Relaxed structures: AlOCl on InSe

In the stack, the two sheets are strained by up to about 3% to share a cell.

The stack (Al24Cl24In20O24Se20), relaxed in r2SCAN+rVV10:
112
Lattice="10.3478 0 0 -4.72 13.3091 0 0 0 27.7863" pbc="T T F"
Se 5.903 0.87 6.992
Se -0.776 2.202 6.991
Se 2.89 3.532 6.992
Se 6.557 4.863 6.991
Se -0.124 6.194 6.991
Se 3.543 7.524 6.991
Se -3.136 8.857 6.99
Se 0.53 10.187 6.992
Se 4.197 11.517 6.992
Se -2.483 12.848 6.991
In 10.338 0.017 8.279
In 3.657 1.346 8.279
In 7.325 2.677 8.278
In 0.645 4.009 8.279
In 4.312 5.339 8.279
In 7.977 6.671 8.28
In 1.297 8 8.279
In 4.965 9.33 8.279
In -1.715 10.663 8.28
In 1.952 11.994 8.278
In 10.339 0.015 11.06
In 3.656 1.348 11.06
In 7.323 2.681 11.057
In 0.646 4.011 11.059
In 4.311 5.34 11.062
In 7.976 6.673 11.061
In 1.299 8.002 11.06
In 4.966 9.331 11.062
In -1.716 10.663 11.062
In 1.953 11.994 11.059
Se 5.907 0.876 12.341
Se -0.781 2.2 12.334
Se -0.126 6.196 12.344
Se 0.534 10.189 12.345
Se 4.2 11.513 12.343
Se 2.886 3.532 12.35
Se 6.556 4.867 12.351
Se 3.542 7.523 12.352
Se -3.136 8.857 12.356
Se -2.481 12.848 12.351
Cl 5.481 0.165 15.811
Cl 2.504 1.28 15.801
Cl -0.473 2.391 15.816
Cl 6.893 3.491 15.802
Cl 3.915 4.609 15.803
Cl 0.935 5.714 15.806
Cl -2.049 6.824 15.799
Cl 5.318 7.932 15.8
Cl 2.336 9.046 15.799
Cl -0.649 10.151 15.805
Cl -3.628 11.26 15.799
Cl 3.74 12.377 15.809
Al 3.993 0.724 17.469
Al 1.015 1.834 17.471
Al 8.381 2.944 17.471
Al 5.4 4.051 17.468
Al 2.421 5.161 17.469
Al -0.561 6.27 17.468
Al 6.807 7.379 17.467
Al 3.828 8.488 17.467
Al 0.847 9.598 17.468
Al -2.135 10.706 17.468
Al 5.235 11.815 17.468
Al 2.253 12.925 17.471
O 0.31 0.17 17.907
O 7.677 1.28 17.909
O 4.697 2.388 17.906
O 1.718 3.498 17.908
O -1.264 4.607 17.907
O 6.105 5.715 17.906
O 3.124 6.825 17.907
O 0.143 7.934 17.906
O -2.837 9.043 17.907
O 4.53 10.152 17.906
O 1.55 11.261 17.908
O -1.43 12.37 17.907
O 5.483 0.17 18.677
O 2.504 1.279 18.674
O -0.477 2.388 18.679
O 6.89 3.498 18.676
O 3.911 4.606 18.675
O 0.93 5.716 18.676
O -2.05 6.825 18.673
O 5.317 7.934 18.674
O 2.337 9.043 18.674
O -0.643 10.152 18.676
O -3.623 11.261 18.673
O 3.744 12.37 18.677
Al 9.167 0.725 19.114
Al 6.188 1.834 19.114
Al 3.207 2.943 19.114
Al 0.226 4.052 19.115
Al 7.594 5.161 19.114
Al 4.614 6.27 19.114
Al 1.633 7.379 19.114
Al -1.346 8.488 19.114
Al 6.021 9.597 19.114
Al 3.04 10.706 19.114
Al 0.06 11.816 19.114
Al -2.92 12.924 19.114
Cl 0.311 0.17 20.777
Cl 7.678 1.279 20.779
Cl 4.698 2.389 20.777
Cl 1.717 3.497 20.777
Cl -1.264 4.606 20.777
Cl 6.104 5.715 20.778
Cl 3.124 6.825 20.777
Cl 0.145 7.934 20.778
Cl -2.836 9.043 20.777
Cl 4.531 10.152 20.777
Cl 1.55 11.26 20.777
Cl -1.43 12.369 20.778
